Relaxed surfaces of YLa3W4B16 (Pm)

Miller indices refer to the conventional cell with roughly a = 6.2 Å, b = 3.7 Å, c = 11.9 Å, beta = 89.8°. A slab's termination, or an adsorbate's site, needn't be the most stable one. Unless it was free, the lattice is the bulk crystal's, which may come from another functional.

A (001) slab (16 B, 3 La, 4 W and 1 Y atoms), relaxed in r2SCAN with the first 10 atoms held:
24
Lattice="3.7186 0 0 0 6.1487 0 0 0 26.039" pbc="T T F"
B 1.859 0.653 10.616
W 0 5.349 11.061
La 0 2.292 11.855
B 1.859 4.424 12.276
B 1.859 0.124 12.35
B 1.859 3.238 13.739
B 1.859 1.324 13.82
Y 0 5.372 14.224
W 0 2.3 14.998
B 1.859 3.779 15.419
B 1.859 1.726 8.03
B 1.859 0.103 8.07
La 0 3.791 8.153
W 0 0.759 9.032
B 1.859 5.396 9.546
B 1.859 2.23 9.74
B 1.859 3.907 10.437
B 1.859 0.828 15.606
B 1.859 5.328 16.286
B 1.859 2.342 16.477
W 0 3.861 17.035
La 0 0.833 17.898
B 1.859 4.637 17.896
B 1.859 3.001 18.095

A (001) slab (16 B, 3 La, 4 W and 1 Y atoms), relaxed in r2SCAN with the first 10 atoms held:
24
Lattice="3.7186 0 0 0 6.1487 0 0 0 26.039" pbc="T T F"
B 1.859 0.653 10.616
W 0 5.349 11.061
La 0 2.292 11.855
B 1.859 4.424 12.276
B 1.859 0.124 12.35
B 1.859 3.238 13.739
B 1.859 1.324 13.82
Y 0 5.372 14.224
W 0 2.3 14.998
B 1.859 3.779 15.419
B 1.859 0.067 8.046
B 1.859 1.695 8.048
La 0 3.805 8.153
W 0 0.757 9.019
B 1.859 5.393 9.546
B 1.859 2.229 9.741
B 1.859 3.905 10.436
B 1.859 0.834 15.603
B 1.859 5.335 16.277
B 1.859 2.347 16.487
W 0 3.871 17.024
La 0 0.782 17.882
B 1.859 3.113 18.029
B 1.859 4.748 17.953

A (101) slab (32 B, 6 La, 8 W and 2 Y atoms), relaxed in r2SCAN with the first 18 atoms held:
48
Lattice="3.7186 0 0 0 13.3748 0 0 0 26.2937" pbc="T T F"
B 1.859 5.089 11.268
B 1.859 9.937 11.302
W 0 11.491 11.545
Y 0 1.226 11.642
B 1.859 3.304 11.589
B 1.859 6.622 12.199
B 1.859 12.686 12.544
B 1.859 10.845 12.909
La 0 8.629 13.002
B 1.859 2.545 13.327
La 0 4.734 13.291
B 1.859 0.755 13.707
B 1.859 6.717 14.107
La 0 12.141 14.645
W 0 1.941 14.733
B 1.859 10.005 14.728
B 1.859 3.489 14.993
B 1.859 8.237 15.032
La 0 1.881 7.693
B 1.859 13.261 8.071
B 1.859 11.616 8.393
B 1.859 3.809 8.838
La 0 9.363 9.035
W 0 12.546 9.235
B 1.859 5.428 9.497
B 1.859 7.183 9.467
B 1.859 0.756 9.626
B 1.859 2.481 9.96
W 0 4.043 10.053
B 1.859 11.211 10.083
W 0 6.528 10.506
B 1.859 12.831 10.836
B 1.859 8.044 10.98
B 1.859 5.309 15.312
B 1.859 0.622 15.46
W 0 6.81 15.812
B 1.859 2.243 16.209
W 0 9.287 16.29
B 1.859 10.868 16.389
B 1.859 12.674 16.71
B 1.859 7.894 16.814
B 1.859 6.103 16.866
Y 0 4.029 17.006
W 0 0.918 17.075
B 1.859 9.531 17.499
B 1.859 1.821 17.877
B 1.859 0.192 18.25
La 0 11.524 18.615

A (10-1) slab (32 B, 6 La, 8 W and 2 Y atoms), relaxed in r2SCAN with the first 18 atoms held:
48
Lattice="3.7186 0 0 0 13.4176 0 0 0 26.2792" pbc="T T F"
B 1.859 7.336 11.312
B 1.859 12.188 11.309
W 0 5.787 11.544
B 1.859 0.51 11.605
La 0 2.619 11.635
B 1.859 10.669 12.234
B 1.859 4.602 12.543
B 1.859 6.427 12.918
La 0 8.64 13.005
B 1.859 1.261 13.333
Y 0 12.512 13.274
B 1.859 3.101 13.725
B 1.859 10.556 14.084
La 0 5.108 14.644
W 0 1.912 14.714
B 1.859 7.252 14.727
B 1.859 0.341 14.938
B 1.859 9.018 15.038
Y 0 1.974 7.924
B 1.859 3.913 8.017
B 1.859 5.54 8.393
B 1.859 0.044 8.796
La 0 7.972 9.057
W 0 4.728 9.199
B 1.859 10.065 9.463
B 1.859 11.836 9.521
B 1.859 3.121 9.608
B 1.859 1.351 9.943
B 1.859 6.067 10.055
W 0 13.209 10.051
W 0 10.757 10.551
B 1.859 4.461 10.812
B 1.859 9.235 10.992
B 1.859 11.956 15.258
B 1.859 3.249 15.449
W 0 10.445 15.762
B 1.859 1.633 16.182
W 0 7.97 16.271
B 1.859 6.39 16.374
B 1.859 4.586 16.689
B 1.859 9.355 16.801
B 1.859 11.114 16.796
W 0 2.977 17.047
La 0 13.226 17.234
B 1.859 7.732 17.477
B 1.859 2.069 17.87
B 1.859 3.706 18.229
La 0 5.723 18.597

A (211) slab (80 B, 15 La, 20 W and 5 Y atoms), relaxed in r2SCAN with the first 48 atoms held:
120
Lattice="9.6498 0 0 2.8957 12.1283 0 0 0 26.1789" pbc="T T F"
La 1.406 4.877 10.993
Y 5.267 10.956 10.997
B 9.039 2.881 11.09
B 3.23 8.957 11.068
W 10.093 11.716 11.147
B 9.573 0.009 11.184
W 6.239 5.689 11.162
B 8.585 6.283 11.196
B 4.838 0.151 11.323
B 3.876 6.114 11.307
B 8.039 10.476 11.345
B 4.218 4.355 11.383
B 0.893 0.687 12.513
B 10.214 2.535 12.47
B 4.745 6.976 12.547
B 4.408 8.756 12.48
B 5.829 0.827 12.678
W 8.196 1.267 12.707
B 9.694 6.796 12.664
W 2.386 7.4 12.696
B 5.393 4.145 12.791
B 9.258 10.113 12.777
La 3.359 2.091 12.854
La 7.222 8.177 12.862
La 8.19 4.421 13.319
Y 12.051 10.501 13.322
B 6.173 2.425 13.415
B 10.014 8.501 13.393
W 3.373 5.233 13.487
B 5.719 5.827 13.522
W 7.227 11.26 13.472
B 9.603 11.681 13.51
B 10.66 5.658 13.632
B 4.868 11.824 13.649
B 1.352 3.899 13.709
B 5.173 10.02 13.671
B 7.677 0.231 14.838
B 7.348 2.079 14.795
B 11.192 8.3 14.805
B 1.879 6.52 14.872
B 2.963 0.372 15.003
W 5.33 0.812 15.033
B 6.828 6.34 14.99
W 9.17 6.944 15.021
B 2.527 3.689 15.116
B 6.392 9.657 15.103
La 0.493 1.635 15.179
La 4.356 7.721 15.187
La 8.947 2.99 7.966
La 3.224 9.016 8.015
B 1.775 1.711 8.073
B 10.155 7.84 8.06
W 8.012 8.341 8.133
B 9.893 9.55 8.102
B 6.294 1.636 8.159
B 6.06 3.316 8.178
B 5.821 7.842 8.16
W 4.083 2.164 8.317
B 1.322 5.018 8.374
B 5.108 10.922 8.445
La 4.233 5.389 8.466
B 2.126 3.409 8.67
Y 8.112 11.409 8.735
W 0.396 0.012 8.838
B 2.682 0.418 8.763
B 1.596 6.665 8.808
B 5.993 9.476 8.795
W 8.991 6.107 8.889
B 6.71 6.554 8.934
B 7.628 0.594 8.968
B 7.007 4.747 9.031
B 10.877 10.883 8.979
B 3.736 1.094 10.225
B 3.466 3.097 10.183
B 7.592 7.442 10.237
B 7.266 9.225 10.181
B 8.699 1.304 10.32
W 1.461 1.769 10.335
B 2.924 7.276 10.317
W 5.218 7.856 10.362
B 12.121 10.544 10.449
B 8.235 4.522 10.477
La 10.112 8.614 10.613
La 6.233 2.572 10.66
Y 9.174 10.015 15.471
La 5.314 3.972 15.565
B 7.189 8.086 15.681
B 3.324 2.006 15.763
W 10.2 4.781 15.82
W 4.299 10.787 15.812
B 6.746 11.229 15.847
B 11.605 11.346 15.847
B 7.828 5.177 15.941
B 2.848 5.357 15.867
B 2.272 9.517 15.893
B 8.154 3.401 16.028
B 8.414 7.871 17.132
B 4.538 1.697 17.177
B 8.711 6.063 17.23
B 7.791 11.933 17.192
W 6.438 6.508 17.285
W 2.515 0.403 17.359
B 9.455 3.165 17.409
B 4.181 5.966 17.36
B 3.716 9.177 17.539
La 7.33 1.175 17.688
La 11.188 7.249 17.694
B 0.362 0.032 17.848
B 0.72 1.673 17.828
B 4.482 7.615 17.801
W 11.349 10.452 17.761
B 9.302 9.246 17.891
Y 6.509 9.568 17.887
B 9.047 10.854 17.932
B 9.588 4.783 18.04
B 5.481 3.104 18.089
W 7.392 4.299 18.066
B 5.241 4.795 18.108
B 4.094 10.761 18.112
La 2.567 3.607 18.164
